Relaxed structures: Pt(001) on HfO2(101) (tetragonal zirconia structure)

The metal film is strained to fit the substrate, and the learned potential PET-MAD placed it. DFT then relaxed the substrate's upper half and the film's two nearest planes, with the rest of the film rigid.

The substrate's slab alone (24 Hf and 48 O atoms), relaxed in r2SCAN+rVV10:
72
Lattice="-6.2853 0 0 0 -14.2744 0 0 0 26.6088" pbc="T T F"
O -1.037 -12.677 5.5
O -1.037 -9.108 5.5
O -1.037 -5.54 5.5
O -1.037 -1.971 5.5
O -4.501 -10.75 5.749
O -4.501 -7.182 5.749
O -4.501 -3.613 5.749
O -4.501 -0.045 5.749
Hf -2.248 -14.212 6.448
Hf -5.469 -12.555 6.359
Hf -2.248 -10.643 6.448
Hf -5.469 -8.986 6.359
Hf -2.248 -7.074 6.448
Hf -5.469 -5.418 6.359
Hf -2.248 -3.506 6.448
Hf -5.469 -1.849 6.359
O -3.081 -12.484 7.045
O -3.081 -8.916 7.045
O -3.081 -5.347 7.045
O -3.081 -1.778 7.045
O -0.379 -10.83 7.266
O -0.379 -7.262 7.266
O -0.379 -3.693 7.266
O -0.379 -0.125 7.266
O -5.237 -12.607 8.417
O -5.237 -9.038 8.417
O -5.237 -5.47 8.417
O -5.237 -1.901 8.417
O -2.503 -10.706 8.719
O -2.503 -7.137 8.719
O -2.503 -3.569 8.719
O -2.503 0 8.719
Hf -3.349 -12.49 9.303
Hf -0.207 -10.706 9.303
Hf -3.349 -8.921 9.303
Hf -0.207 -7.137 9.303
Hf -3.349 -5.353 9.303
Hf -0.207 -3.569 9.303
Hf -3.349 -1.784 9.303
Hf -0.207 0 9.303
O -1.091 -12.494 9.901
O -1.091 -8.926 9.901
O -1.091 -5.357 9.901
O -1.091 -1.789 9.901
O -4.611 -10.822 10.186
O -4.611 -7.254 10.186
O -4.611 -3.685 10.186
O -4.611 -0.117 10.186
O -3.196 -12.612 11.343
O -3.196 -9.043 11.343
O -3.196 -5.475 11.343
O -3.196 -1.906 11.343
O -0.474 -10.707 11.558
O -0.474 -7.138 11.558
O -0.474 -3.57 11.558
O -0.474 -0.001 11.558
Hf -1.322 -12.44 12.152
Hf -4.387 -10.768 12.246
Hf -1.322 -8.871 12.152
Hf -4.387 -7.2 12.246
Hf -1.322 -5.303 12.152
Hf -4.387 -3.631 12.246
Hf -1.322 -1.734 12.152
Hf -4.387 -0.062 12.246
O -5.352 -12.535 12.861
O -5.352 -8.967 12.861
O -5.352 -5.398 12.861
O -5.352 -1.83 12.861
O -2.524 -10.879 13.096
O -2.524 -7.31 13.096
O -2.524 -3.742 13.096
O -2.524 -0.173 13.096

The strained film alone (48 Pt atoms), relaxed in r2SCAN+rVV10:
48
Lattice="-6.2853 0 0 0 -14.2744 0 0 0 26.6088" pbc="T T F"
Pt -1.818 -13.409 15.383
Pt -5.484 -12.219 15.383
Pt -2.865 -11.03 15.383
Pt -0.246 -9.84 15.383
Pt -3.913 -8.651 15.383
Pt -1.294 -7.461 15.383
Pt -4.96 -6.272 15.383
Pt -2.341 -5.082 15.383
Pt -6.008 -3.893 15.383
Pt -3.389 -2.703 15.383
Pt -0.77 -1.513 15.383
Pt -4.437 -0.324 15.383
Pt -6.269 -14.002 17.331
Pt -3.65 -12.813 17.331
Pt -1.031 -11.623 17.331
Pt -4.698 -10.434 17.331
Pt -2.079 -9.244 17.331
Pt -5.745 -8.055 17.331
Pt -3.127 -6.865 17.331
Pt -0.508 -5.676 17.331
Pt -4.174 -4.486 17.331
Pt -1.555 -3.297 17.331
Pt -5.222 -2.107 17.331
Pt -2.603 -0.918 17.331
Pt -1.816 -13.406 19.302
Pt -5.482 -12.217 19.302
Pt -2.863 -11.027 19.302
Pt -0.244 -9.837 19.302
Pt -3.911 -8.648 19.302
Pt -1.292 -7.458 19.302
Pt -4.958 -6.269 19.302
Pt -2.339 -5.079 19.302
Pt -6.006 -3.89 19.302
Pt -3.387 -2.7 19.302
Pt -0.768 -1.511 19.302
Pt -4.434 -0.321 19.302
Pt -6.268 -14.001 21.265
Pt -3.649 -12.811 21.265
Pt -1.03 -11.622 21.265
Pt -4.696 -10.432 21.265
Pt -2.078 -9.243 21.265
Pt -5.744 -8.053 21.265
Pt -3.125 -6.864 21.265
Pt -0.506 -5.674 21.265
Pt -4.173 -4.485 21.265
Pt -1.554 -3.295 21.265
Pt -5.22 -2.105 21.265
Pt -2.601 -0.916 21.265
